Relaxed point defects in VF5 (Pnma)

Each is one defect in a periodic cell, named by the atoms that it adds and removes. Nearby atoms may have rearranged, and its site needn't be the most stable one. Unless it was free, the lattice is the bulk crystal's, which may come from another functional.

O in place of one F atom (F79OV16, atomic moments summing to 0.8 μB), relaxed in r2SCAN+rVV10:
96
Lattice="7.3272 -5.3783 0 7.3272 5.3783 0 0 0 15.7858" pbc="T T T"
F 9.196 -1.344 0.516
F 8.429 1.349 0.647
F 9.073 4.057 0.57
F 8.243 -3.974 0.7
F 3.883 -2.581 1.252
F 3.869 -0.022 1.294
F 4.052 2.89 1.282
F 11.241 0.046 1.413
V 2.906 -1.319 1.877
V 10.289 -1.307 1.883
F 6.561 0.074 1.893
F 6.577 2.632 1.906
F 6.363 -2.874 2.146
F 13.895 -0.019 2.082
V 7.665 1.348 2.215
V 7.602 -4.044 2.336
O 9.002 -2.7 2.435
F 9.03 0.009 2.628
F 9.043 2.688 2.638
F 1.698 -0.022 2.659
F 3.58 -1.354 3.481
F 10.755 -1.443 3.556
F 3.816 1.334 3.909
F 7.494 1.343 3.948
F 11.169 1.327 3.91
F 7.69 -3.954 4.076
F 7.252 -1.333 4.375
F 7.247 4.024 4.385
F 5.391 -2.693 5.208
F 5.373 -0.008 5.209
F 12.711 -0.011 5.213
F 5.366 2.688 5.21
V 3.996 1.333 5.642
V 11.333 1.343 5.64
F 10.243 2.626 5.949
F 10.225 -2.771 5.968
V 6.585 -1.343 5.982
F 2.899 0.057 5.961
F 10.232 0.074 5.972
V 6.582 4.016 5.99
F 7.561 -2.617 6.587
F 0.233 -0.09 6.596
F 7.554 -0.065 6.586
F 7.546 2.73 6.585
F 4.781 1.333 7.198
F 12.12 1.343 7.196
F 12.743 -1.353 7.29
F 5.42 -1.348 7.283
F 1.905 1.348 8.487
F 9.234 1.349 8.489
F 2.543 -1.342 8.575
F 9.87 -1.341 8.578
F 7.103 -2.75 9.203
F 7.098 0.078 9.202
F 14.425 0.074 9.203
F 7.104 2.632 9.205
V 8.078 -4.03 9.798
F 4.424 -2.623 9.798
F 4.435 -0.072 9.797
F 11.76 -0.071 9.802
V 8.079 1.351 9.8
F 4.424 2.758 9.803
V 3.335 -1.342 10.128
V 10.66 -1.341 10.132
F 9.287 -2.69 10.564
F 1.964 0.008 10.562
F 9.289 0.009 10.566
F 9.288 2.689 10.567
F 7.434 -4.034 11.413
F 7.432 1.348 11.413
F 7.165 -1.343 11.798
F 7.175 4.039 11.82
F 3.51 -1.342 11.858
F 10.831 -1.342 11.862
F 3.781 1.345 12.256
F 11.1 1.338 12.264
F 5.63 -2.692 13.108
F 5.63 -0.002 13.113
F 12.954 0.006 13.118
F 5.627 2.687 13.114
V 7.008 -1.348 13.532
V 7 4.038 13.55
F 8.106 -2.626 13.836
F 8.109 -0.074 13.847
F 0.77 -0.068 13.88
V 4.421 1.343 13.872
V 11.745 1.352 13.879
F 8.09 2.758 13.876
F 10.769 -2.763 14.472
F 3.438 0.067 14.461
F 10.769 0.081 14.49
F 10.767 2.637 14.455
F 6.239 -1.351 15.096
F 6.207 4.038 15.102
F 5.571 -4.023 15.188
F 5.575 1.339 15.181

O in place of one F atom (F79OV16, charge +2, atomic moments summing to 0.9 μB), loosely relaxed in r2SCAN+rVV10:
96
Lattice="7.3272 -5.3783 0 7.3272 5.3783 0 0 0 15.7858" pbc="T T T"
F 9.147 -1.331 0.502
F 8.598 -4.054 0.569
F 1.837 -1.334 0.59
F 8.507 1.37 0.613
F 11.32 -0.124 1.24
F 3.905 2.684 1.279
F 3.928 -2.676 1.373
F 3.992 -0.122 1.388
F 6.632 -2.792 1.682
F 14.002 0.016 1.719
V 10.291 -1.365 1.811
F 6.652 0.012 1.813
V 2.954 -1.38 1.918
F 6.568 2.564 1.853
V 7.719 -4.057 2.065
V 7.704 1.32 2.152
F 9.036 -2.676 2.579
F 9.104 0 2.583
F 1.761 0.038 2.652
F 9.023 2.692 2.651
F 10.92 -1.365 3.441
F 3.508 -1.385 3.575
F 7.401 -4.007 3.798
F 11.227 1.203 3.924
F 7.51 1.278 3.897
F 7.115 -1.326 4.256
F 7.089 3.936 4.264
F 5.028 0.57 4.359
F 10.003 -3.246 5.037
F 5.218 -2.63 5.205
F 5.037 2.892 5.211
F 12.912 0.101 5.343
V 11.273 1.186 5.643
V 4.087 1.333 5.556
V 6.781 -1.837 5.835
F 9.999 2.296 5.88
V 6.658 3.981 5.932
F 10.45 -0.26 5.984
F 3.254 -0.11 5.99
F 7.269 2.428 6.345
F 7.23 -3.388 6.37
F 8.172 -1.11 6.538
F 7.97 4.901 6.506
F 5.747 -0.884 6.82
F 4.703 1.501 7.151
F 12 1.452 7.211
F 5.612 4.098 7.325
F 9.41 -3.48 7.483
F 9.349 1.408 8.498
F 2.638 -1.178 8.726
O 2.376 1.323 8.681
F 10.132 -1.3 8.75
F 7.367 -2.749 9.049
F 7.337 -5.205 9.084
F 7.205 0.075 9.054
F 7.166 2.659 9.074
V 8.093 1.375 9.712
F 4.54 -2.62 9.952
F 4.452 -0.065 10.049
V 7.996 -3.974 10.093
F 11.975 0.072 10.123
F 4.511 2.88 10.132
V 3.406 -1.405 10.284
V 10.817 -1.14 10.343
F 9.355 0.081 10.578
F 9.306 2.748 10.567
F 9.212 -2.741 10.654
F 1.86 0.175 10.71
F 7.406 1.377 11.288
F 6.917 -3.946 11.381
F 7.06 -1.29 11.733
F 7.044 4.105 11.718
F 3.38 -1.281 11.994
F 10.664 -1.301 12.044
F 3.692 1.391 12.318
F 11.024 1.429 12.313
F 5.57 -2.618 13.132
F 5.566 0.048 13.105
F 12.856 0.027 13.117
F 5.599 2.722 13.089
V 6.968 -1.268 13.491
V 6.957 4.073 13.475
F 8.086 -2.55 13.722
F 0.713 0.006 13.716
F 8.079 0.009 13.731
F 8.113 2.836 13.716
V 4.383 1.398 13.92
V 11.701 1.407 13.928
F 10.778 -2.669 14.499
F 3.405 0.141 14.543
F 10.696 0.155 14.513
F 10.762 2.701 14.539
F 6.28 -1.277 15.082
F 6.269 4.057 15.067
F 5.571 -4.002 15.184
F 5.58 1.389 15.18

O in place of one F atom (F79OV16, charge +1), loosely relaxed in r2SCAN+rVV10:
96
Lattice="7.3272 -5.3783 0 7.3272 5.3783 0 0 0 15.7858" pbc="T T T"
F 8.572 -4.076 0.595
F 9.122 -1.376 0.578
F 8.634 1.341 0.649
F 9.159 4.008 0.613
F 11.269 -0.175 1.38
F 3.94 -0.116 1.422
F 3.851 2.638 1.387
F 3.905 -2.674 1.491
F 13.927 -0.002 1.641
F 6.577 -2.799 1.65
F 6.636 0.042 1.674
F 6.625 2.589 1.714
V 10.226 -1.418 1.922
V 2.909 -1.368 1.976
V 7.631 -4.083 2.055
V 7.693 1.313 2.108
F 8.933 -2.721 2.646
F 1.656 -0.009 2.661
F 9.02 -0.046 2.661
F 8.994 2.684 2.711
F 10.804 -1.437 3.566
F 3.452 -1.292 3.64
F 7.242 -4.107 3.763
F 7.363 1.275 3.824
F 11.079 1.178 3.99
F 6.802 -1.366 4.058
F 6.669 3.792 4.261
F 2.721 1.727 4.928
F 5.178 0.361 5.01
F 5.122 -2.658 5.198
F 12.721 0.082 5.418
F 4.781 2.809 5.555
V 6.601 -1.659 5.737
V 11.133 1.21 5.717
F 9.894 2.369 5.895
V 3.971 1.162 5.965
V 6.475 3.949 5.973
F 7.503 -3.022 6.144
F 10.253 -0.2 6.063
F 7.692 -0.404 6.166
F 3.174 -0.314 6.315
F 7.813 4.945 6.318
F 7.194 2.445 6.376
F 5.598 -1.266 7.093
F 9.689 -3.421 7.311
F 11.89 1.489 7.256
F 12.909 -1.254 7.451
F 4.761 1.317 7.487
F 9.351 1.341 8.42
O 2.362 1.156 8.538
F 2.99 -1.475 8.653
F 10.216 -1.278 8.686
F 7.681 -2.569 8.778
F 7.095 -5 8.919
F 7.125 0.179 9.003
F 7.342 2.753 9.07
V 8.203 -3.936 9.693
V 8.147 1.364 9.693
F 4.544 -0.073 10.089
F 11.856 0.043 10.142
F 4.754 -2.612 10.233
F 4.627 2.872 10.156
V 3.529 -1.439 10.304
V 10.781 -1.278 10.337
F 1.94 0.089 10.374
F 9.27 0.06 10.526
F 9.443 2.679 10.541
F 9.388 -2.621 10.59
F 7.341 -3.864 11.187
F 7.4 1.453 11.252
F 7.092 -1.242 11.689
F 7.107 4.153 11.679
F 3.307 -1.214 12.002
F 10.685 -1.217 12.065
F 3.708 1.431 12.327
F 11.002 1.454 12.375
F 5.645 2.764 13.047
F 5.627 -2.609 13.075
F 5.61 0.085 13.077
F 12.931 0.096 13.071
V 7.024 -1.256 13.432
V 7.021 4.124 13.422
F 8.145 -2.527 13.684
F 0.791 0.035 13.697
F 8.133 0.021 13.7
F 8.158 2.87 13.682
V 4.455 1.444 13.899
V 11.785 1.437 13.929
F 10.866 -2.627 14.523
F 3.493 0.193 14.567
F 10.83 0.176 14.586
F 10.881 2.733 14.598
F 6.321 -1.26 15.023
F 6.308 4.109 15.007
F 5.68 1.435 15.142
F 5.701 -3.964 15.152

O in place of one F atom (F79OV16, charge +3), loosely relaxed in r2SCAN+rVV10:
96
Lattice="7.3272 -5.3783 0 7.3272 5.3783 0 0 0 15.7858" pbc="T T T"
F 9.002 -1.325 0.647
F 9.02 3.971 0.609
F 8.352 1.325 0.75
F 8.43 -4.085 0.757
F 11.233 -2.495 1.149
F 3.92 -2.607 1.205
F 3.795 -0.052 1.2
F 11.1 0.056 1.282
V 2.92 -1.379 1.849
V 10.239 -1.305 1.877
F 6.632 -2.735 2.019
F 6.489 0.13 2.103
F 13.867 0.099 2.108
F 6.609 2.678 2.084
V 7.696 -4.037 2.331
V 7.666 1.347 2.345
F 9.14 -2.69 2.681
F 1.727 -0.043 2.711
F 9.006 -0.007 2.748
F 9.122 2.661 2.7
F 3.699 -1.369 3.415
F 11.009 -1.294 3.445
F 3.993 1.342 3.574
F 11.412 1.349 3.926
F 7.622 -3.963 4.074
F 7.562 1.424 4.098
F 7.191 -1.281 4.457
F 7.619 4.238 4.748
F 5.411 2.744 4.978
F 5.208 -0.01 5.155
V 3.696 1.128 5.247
F 12.957 0.069 5.334
F 9.986 -2.894 5.371
F 5.4 -2.635 5.412
F 2.563 -0.105 5.406
V 11.289 1.467 5.635
F 10.319 0.068 5.842
F 10.092 2.648 5.834
V 6.359 3.867 5.846
V 6.569 -1.189 6.054
F 7.392 0.242 6.541
F 7.658 -2.278 6.793
F 7.451 2.932 6.788
F 7.637 -4.828 6.94
F 4.295 1.428 6.854
F 12.766 -1.244 7.304
F 11.925 1.374 7.255
F 5.396 -1.145 7.354
O 1.457 0.686 7.788
F 1.965 -0.612 7.88
F 10.374 -1.437 8.665
F 8.874 1.868 8.691
F 6.411 1.383 8.89
F 7.668 -0.776 9.119
F 6.663 -3.363 9.166
F 7.086 4.962 9.423
F 3.807 0.735 9.514
F 3.468 -1.813 9.553
V 7.866 0.846 9.597
F 8.976 -3.139 9.977
F 11.993 0.42 10
V 7.725 -4.336 10.097
V 11.079 -0.997 10.147
F 5.053 3.288 10.071
F 9.536 0.188 10.345
F 1.793 -0.077 10.633
F 5.475 -0.815 10.742
V 3.791 -0.559 10.678
F 7.497 1.307 11.184
F 7.071 -4.132 11.631
F 10.561 -1.553 11.671
F 7.226 3.873 11.909
F 3.233 -1.47 12.039
F 3.901 0.894 11.977
F 7.484 -1.537 12.121
F 11.217 1.246 12.313
F 5.562 2.494 13.078
F 13.002 -0.167 13.184
F 5.838 -0.013 13.209
F 5.625 -2.698 13.277
V 7.043 3.928 13.647
V 7.097 -1.536 13.836
V 4.533 1.164 13.871
F 8.015 2.549 13.923
F 0.848 -0.234 13.987
V 11.739 1.227 13.978
F 3.289 2.32 14.076
F 8.197 -0.273 14.167
F 8.029 -2.884 14.263
F 3.568 -0.186 14.3
F 10.816 -0.124 14.461
F 10.672 2.428 14.527
F 6.183 3.843 15.142
F 6.165 -1.358 15.284
F 12.903 1.221 15.255
F 5.371 1.32 15.337

Si in place of one V atom (F80SiV15, charge -1), loosely relaxed in r2SCAN+rVV10:
96
Lattice="7.3272 -5.3783 0 7.3272 5.3783 0 0 0 15.7858" pbc="T T T"
F 9.064 -1.391 0.569
F 9.059 4.082 0.57
F 8.343 1.348 0.679
F 8.197 -4.027 1.109
F 3.735 -2.658 1.165
F 3.884 -0.032 1.21
F 11.072 -0.04 1.171
F 3.875 2.71 1.221
V 10.246 -1.4 1.885
V 2.921 -1.291 1.882
F 6.247 -2.738 2.029
F 6.586 0.072 2.03
F 13.579 0.053 2.025
F 6.588 2.623 2.033
Si 7.112 -4.03 2.253
V 7.716 1.346 2.316
F 9.084 0.07 2.693
F 9.081 2.626 2.698
F 9.115 -2.391 2.829
F 1.802 -0.289 2.827
F 3.88 -1.45 3.35
F 11.199 -1.245 3.358
F 7.494 -4.033 3.783
F 3.93 1.34 3.819
F 11.276 1.342 3.857
F 7.505 1.342 4.066
F 7.218 -1.337 4.418
F 7.221 4.026 4.419
F 5.381 -2.701 5.291
F 5.349 -0.009 5.268
F 12.706 0.008 5.293
F 5.353 2.694 5.262
V 3.948 1.343 5.548
V 11.287 1.342 5.581
F 10.161 -2.757 5.797
F 2.825 0.073 5.801
F 10.169 0.067 5.824
F 10.175 2.624 5.822
V 6.568 -1.342 6.014
V 6.567 4.023 6.013
F 7.561 -2.606 6.626
F 0.233 -0.092 6.628
F 7.539 -0.062 6.627
F 7.536 2.743 6.629
F 4.596 1.345 7.179
F 11.93 1.344 7.213
F 12.746 -1.355 7.345
F 5.423 -1.342 7.348
F 1.903 1.345 8.472
F 9.224 1.347 8.479
F 2.623 -1.344 8.571
F 9.951 -1.341 8.571
F 7.113 -2.753 9.229
F 7.109 0.07 9.245
F 14.439 0.068 9.229
F 7.11 2.626 9.246
V 8.101 -4.032 9.801
F 4.482 -2.62 9.848
F 4.487 -0.07 9.845
V 8.101 1.347 9.813
F 4.478 2.753 9.846
F 11.819 -0.076 9.85
V 3.381 -1.342 10.141
V 10.708 -1.345 10.141
F 9.323 -2.692 10.541
F 2 0.006 10.541
F 9.331 0.006 10.546
F 9.327 2.688 10.547
F 7.491 -4.034 11.429
F 7.499 1.344 11.443
F 7.232 -1.351 11.845
F 7.231 4.045 11.841
F 3.506 -1.34 11.874
F 10.832 -1.349 11.875
F 3.838 1.345 12.216
F 11.162 1.346 12.208
F 5.666 -2.699 13.102
F 5.656 -0.01 13.101
F 12.979 -0.004 13.106
F 5.67 2.686 13.097
V 7.023 -1.353 13.581
V 7.025 4.04 13.578
F 8.115 -2.631 13.91
F 0.78 -0.053 13.908
F 8.108 -0.069 13.9
V 4.441 1.347 13.855
V 11.745 1.346 13.855
F 8.121 2.763 13.891
F 10.788 -2.741 14.405
F 3.435 0.079 14.408
F 10.742 0.071 14.387
F 10.766 2.641 14.383
F 6.203 -1.349 15.108
F 6.209 4.025 15.106
F 5.546 -4.039 15.175
F 5.577 1.339 15.167

Si in place of one V atom (F80SiV15, charge +1), loosely relaxed in r2SCAN+rVV10:
96
Lattice="7.3272 -5.3783 0 7.3272 5.3783 0 0 0 15.7858" pbc="T T T"
F 9.26 3.911 0.498
F 8.257 1.138 0.626
F 9.128 -1.784 0.964
F 11.567 -1.973 1.221
Si 7.33 -4.536 1.336
F 10.9 0.488 1.327
F 13.44 -0.106 1.535
F 3.608 0.147 1.492
F 4.248 -2.318 1.654
F 7.001 -3.118 1.876
V 2.894 -1.35 1.934
V 10.331 -1.004 1.89
F 6.615 2.73 1.853
F 6.318 0.148 2.024
F 1.137 0.16 2.237
V 7.521 1.338 2.191
F 9.114 2.573 2.479
F 8.885 -0.049 2.662
F 10.654 -1.466 3.494
F 2.921 -1.042 3.623
F 7.495 1.434 3.914
F 11.132 1.306 3.978
F 3.818 1.411 4.001
F 8.71 -3.502 4.154
F 7.188 -1.338 4.321
F 7.284 4.061 4.328
F 7.416 -4.038 4.357
F 5.276 -2.568 5.202
F 5.461 0.108 5.187
F 12.871 0.137 5.233
F 5.36 2.821 5.174
V 4.091 1.419 5.735
V 11.386 1.384 5.72
V 6.61 -1.279 5.962
F 10.18 2.556 6.034
V 6.675 4.057 5.966
F 10.313 -2.72 6.141
F 10.432 0.003 6.065
F 3.069 0.105 6.123
F 7.688 -0.067 6.498
F 7.539 2.68 6.497
F 7.506 -2.613 6.554
F 0.442 -0.16 6.582
F 4.998 1.448 7.214
F 12.207 1.455 7.246
F 12.854 -1.25 7.269
F 5.467 -1.218 7.269
F 9.328 1.34 8.514
F 1.957 1.36 8.519
F 2.587 -1.35 8.624
F 9.898 -1.351 8.63
F 7.154 0.075 9.081
F 14.434 0.111 9.131
F 7.166 2.635 9.1
F 7.137 -2.71 9.165
V 8.093 1.346 9.749
V 8.073 -4.007 9.779
F 4.42 -2.615 9.925
F 4.424 -0.065 9.921
F 11.75 -0.065 9.9
F 4.431 2.763 9.904
V 3.314 -1.337 10.208
V 10.651 -1.343 10.201
F 9.264 -2.694 10.613
F 1.913 -0.002 10.584
F 9.251 0.003 10.595
F 9.243 2.683 10.601
F 7.306 1.322 11.3
F 7.343 -4.032 11.356
F 6.83 3.999 11.607
F 6.968 -1.357 11.708
F 3.431 -1.349 11.946
F 10.787 -1.339 11.938
F 11.103 1.32 12.339
F 3.747 1.313 12.39
F 5.595 -2.662 13.245
F 5.701 0.041 13.226
F 5.567 2.711 13.237
F 13.096 0.091 13.252
V 7.098 3.963 13.316
V 7.089 -1.33 13.437
F 1.015 -0.247 13.358
F 8.153 2.623 13.419
F 8.167 -2.65 13.588
F 8.276 -0.11 13.588
V 11.787 1.333 13.927
V 4.425 1.321 13.984
F 10.909 -0.036 14.518
F 10.7 -2.858 14.623
F 3.536 -0.025 14.577
F 10.695 2.502 14.564
F 6.675 4.008 15.011
F 6.56 -1.319 15.104
F 5.566 1.374 15.316
F 5.502 -3.935 15.361
F 7.995 -4.446 15.719

Si in place of one V atom (F80SiV15, atomic moments summing to 0.9 μB), loosely relaxed in r2SCAN+rVV10:
96
Lattice="7.3272 -5.3783 0 7.3272 5.3783 0 0 0 15.7858" pbc="T T T"
F 9.087 -1.348 0.592
F 9.087 4.034 0.592
F 8.406 -4.034 0.689
F 8.408 1.344 0.689
F 3.888 -2.623 1.308
F 3.891 -0.069 1.31
F 11.218 -0.073 1.308
F 3.888 2.752 1.311
V 2.911 -1.345 1.905
V 10.238 -1.348 1.905
F 6.55 -2.753 1.961
F 6.541 0.074 1.96
F 13.866 0.075 1.958
F 6.552 2.625 1.962
V 7.647 -4.033 2.258
V 7.65 1.345 2.259
F 9.03 -2.687 2.67
F 1.699 -0.005 2.668
F 9.028 -0.006 2.668
F 9.032 2.692 2.67
F 3.56 -1.343 3.517
F 10.887 -1.345 3.517
F 3.836 1.343 3.912
F 11.176 1.344 3.897
F 7.505 -4.035 3.992
F 7.512 1.344 3.993
F 7.217 -1.344 4.391
F 7.216 4.034 4.389
F 5.357 -2.686 5.233
F 5.362 -0.004 5.237
F 12.68 -0.007 5.234
F 5.365 2.69 5.234
V 3.984 1.345 5.646
V 11.303 1.344 5.634
F 10.189 0.075 5.926
F 10.201 2.623 5.925
F 10.215 -2.753 5.952
V 6.568 -1.353 6.006
F 2.878 0.074 5.956
V 6.57 4.036 6.004
F 7.539 -2.635 6.59
F 0.216 -0.062 6.587
F 7.551 -0.078 6.601
F 7.55 2.759 6.597
F 4.746 1.345 7.216
F 12.046 1.343 7.209
F 5.414 -1.349 7.315
F 12.744 -1.344 7.315
F 1.842 1.347 8.442
F 9.234 1.34 8.49
F 9.902 -1.373 8.59
F 2.572 -1.321 8.591
F 7.278 -5.254 9.214
F 7.278 -2.814 9.218
F 7.08 0.068 9.196
F 7.094 2.619 9.197
Si 8.244 -4.038 9.816
V 8.064 1.337 9.784
F 4.457 -2.604 9.876
F 4.437 -0.068 9.861
F 11.783 -0.096 9.879
F 4.438 2.744 9.864
V 10.666 -1.354 10.149
V 3.337 -1.349 10.149
F 9.283 -2.828 10.537
F 9.276 -0.023 10.546
F 1.952 0.14 10.539
F 9.283 2.704 10.548
F 7.32 -4.028 11.211
F 7.446 1.345 11.406
F 7.136 -1.353 11.781
F 7.139 4.044 11.782
F 10.73 -1.394 11.883
F 3.405 -1.294 11.883
F 3.78 1.344 12.281
F 11.072 1.344 12.27
F 5.612 -2.692 13.107
F 5.632 -0.002 13.119
F 12.938 0.002 13.109
F 5.632 2.69 13.116
V 7.01 -1.358 13.516
V 7.009 4.045 13.517
F 8.105 -2.645 13.795
F 0.782 -0.051 13.799
F 8.124 -0.09 13.808
F 8.117 2.772 13.808
V 4.43 1.346 13.892
V 11.738 1.346 13.878
F 10.782 -2.753 14.487
F 3.448 0.072 14.488
F 10.76 0.072 14.481
F 10.767 2.626 14.479
F 6.263 -1.358 15.091
F 6.262 4.046 15.091
F 5.57 -4.034 15.184
F 5.593 1.345 15.193

Si in place of one V atom (F80SiV15, charge +2, atomic moments summing to 2.8 μB), loosely relaxed in r2SCAN+rVV10:
96
Lattice="7.3271 -5.3787 0 7.3271 5.3787 0 0 0 15.7846" pbc="T T T"
F 8.246 -4.03 0.626
F 9.112 -1.365 0.623
F 9.115 4.053 0.619
F 8.429 1.345 0.708
F 3.976 -2.652 1.342
F 3.892 -0.086 1.335
F 11.309 -0.047 1.342
F 3.883 2.766 1.337
F 14.067 0.15 1.847
F 6.724 -2.842 1.884
V 2.963 -1.412 1.897
V 10.29 -1.28 1.899
F 6.546 0.064 1.953
F 6.547 2.632 1.955
Si 7.905 -4.034 2.237
V 7.628 1.347 2.252
F 1.66 0.155 2.649
F 8.984 -2.842 2.652
F 9.048 -0.027 2.661
F 9.047 2.717 2.662
F 10.81 -1.409 3.542
F 3.482 -1.282 3.54
F 7.163 -4.038 3.729
F 3.868 1.342 3.928
F 11.159 1.343 3.896
F 7.545 1.345 3.984
F 7.232 -1.392 4.353
F 7.228 4.087 4.354
F 5.35 -2.685 5.224
F 5.404 -0.016 5.218
F 12.671 -0.009 5.23
F 5.405 2.7 5.215
V 11.283 1.347 5.638
V 4.016 1.343 5.659
F 10.186 0.073 5.937
F 10.197 2.632 5.929
F 10.261 -2.755 5.99
V 6.601 -1.353 5.982
F 2.924 0.072 5.992
V 6.596 4.034 5.986
F 7.557 -2.653 6.559
F 0.231 -0.051 6.566
F 7.588 -0.091 6.579
F 7.579 2.767 6.575
F 4.833 1.342 7.198
F 12.061 1.346 7.196
F 5.445 -1.363 7.291
F 12.767 -1.333 7.292
F 1.901 1.345 8.513
F 9.221 1.347 8.51
F 2.578 -1.349 8.594
F 9.905 -1.343 8.592
F 7.089 -2.746 9.204
F 7.08 0.072 9.205
F 14.413 0.071 9.204
F 7.085 2.635 9.208
V 8.046 -4.028 9.804
V 8.042 1.351 9.806
F 4.441 -2.635 9.871
F 4.452 -0.076 9.864
F 11.778 -0.073 9.866
F 4.439 2.747 9.868
V 3.353 -1.35 10.154
V 10.679 -1.347 10.152
F 9.277 -2.689 10.568
F 1.954 0.001 10.565
F 9.278 0.001 10.563
F 9.276 2.688 10.571
F 7.425 -4.034 11.426
F 7.423 1.343 11.429
F 7.129 -1.342 11.79
F 7.13 4.036 11.789
F 3.463 -1.343 11.897
F 10.789 -1.341 11.895
F 3.767 1.346 12.264
F 11.075 1.344 12.257
F 5.605 -2.69 13.111
F 5.609 -0.002 13.13
F 12.934 0.003 13.115
F 5.608 2.694 13.123
V 7.007 -1.348 13.527
V 7.007 4.035 13.527
F 8.093 -2.633 13.821
F 0.773 -0.065 13.826
F 8.104 -0.076 13.83
F 8.097 2.756 13.825
V 4.383 1.353 13.89
V 11.709 1.351 13.873
F 10.746 -2.744 14.483
F 3.411 0.078 14.485
F 10.745 0.077 14.486
F 10.752 2.631 14.484
F 6.234 -1.354 15.096
F 6.232 4.041 15.095
F 5.564 -4.033 15.168
F 5.556 1.347 15.183

One interstitial H atom (F80HV16, charge +1), loosely relaxed in r2SCAN+rVV10:
97
Lattice="7.3271 -5.3787 0 7.3271 5.3787 0 0 0 15.7846" pbc="T T T"
F 9.051 -1.332 0.596
F 9.053 4.022 0.596
F 8.459 -4.033 0.693
F 8.466 1.344 0.694
F 3.855 -2.665 1.284
F 3.879 -0.101 1.267
F 11.181 -0.027 1.283
F 3.877 2.788 1.265
F 6.575 -2.753 1.922
V 2.905 -1.371 1.879
V 10.231 -1.32 1.878
F 6.553 0.074 1.89
F 13.893 0.074 1.919
F 6.563 2.625 1.89
V 7.665 -4.034 2.241
V 7.649 1.345 2.23
F 9.046 -2.679 2.681
F 1.716 -0.009 2.68
F 9.015 -0.008 2.694
F 9.019 2.698 2.694
F 3.61 -1.365 3.477
F 10.938 -1.321 3.476
F 3.963 1.342 3.605
F 7.485 -4.033 3.981
F 7.432 1.346 3.962
F 11.132 1.344 3.998
F 7.012 -1.268 4.395
F 7.012 3.961 4.393
F 5.292 -2.675 5.342
F 12.623 -0.011 5.346
V 3.875 1.344 5.309
F 5.228 0.096 5.439
F 5.222 2.602 5.431
F 10.043 -2.782 5.505
F 2.715 0.094 5.509
V 11.196 1.345 5.725
F 10.113 0.057 6.001
F 10.114 2.636 5.998
V 6.56 -1.422 6.056
V 6.558 4.103 6.054
F 7.585 -2.686 6.539
F 0.271 -0.025 6.541
F 7.532 -0.12 6.604
F 7.517 2.79 6.599
F 3.995 1.349 7.295
F 11.961 1.348 7.289
F 5.465 -1.374 7.408
F 12.791 -1.315 7.408
H 3.053 1.348 7.858
F 1.991 1.348 8.401
F 9.242 1.344 8.492
F 10.034 -1.359 8.624
F 2.706 -1.335 8.623
F 7.238 -5.291 9.177
F 7.245 -2.769 9.177
F 7.126 0.068 9.254
F 7.136 2.634 9.256
V 8.11 1.346 9.821
V 8.149 -4.033 9.916
F 4.581 -2.642 9.936
F 4.507 -0.084 9.922
F 11.909 -0.052 9.937
F 4.504 2.769 9.926
V 3.447 -1.402 10.201
V 10.773 -1.29 10.204
F 9.334 -2.749 10.574
F 9.369 -0.006 10.552
F 2.007 0.059 10.568
F 9.372 2.692 10.554
F 7.326 -4.033 11.411
F 7.546 1.344 11.454
F 7.218 -1.352 11.824
F 7.22 4.04 11.825
F 10.812 -1.363 11.929
F 3.486 -1.325 11.926
F 3.797 1.341 12.255
F 11.112 1.341 12.26
F 5.635 -2.688 13.101
F 5.656 0.004 13.102
F 12.968 -0.001 13.102
F 5.65 2.685 13.1
V 7.013 -1.343 13.559
V 7.012 4.032 13.56
F 8.093 -2.634 13.885
F 0.778 -0.068 13.888
F 8.117 -0.079 13.895
V 4.436 1.346 13.876
V 11.76 1.346 13.88
F 8.104 2.756 13.895
F 10.782 -2.754 14.458
F 3.457 0.067 14.459
F 10.78 0.068 14.467
F 10.779 2.623 14.467
F 6.209 -1.344 15.103
F 6.208 4.034 15.103
F 5.589 -4.034 15.183
F 5.588 1.346 15.183
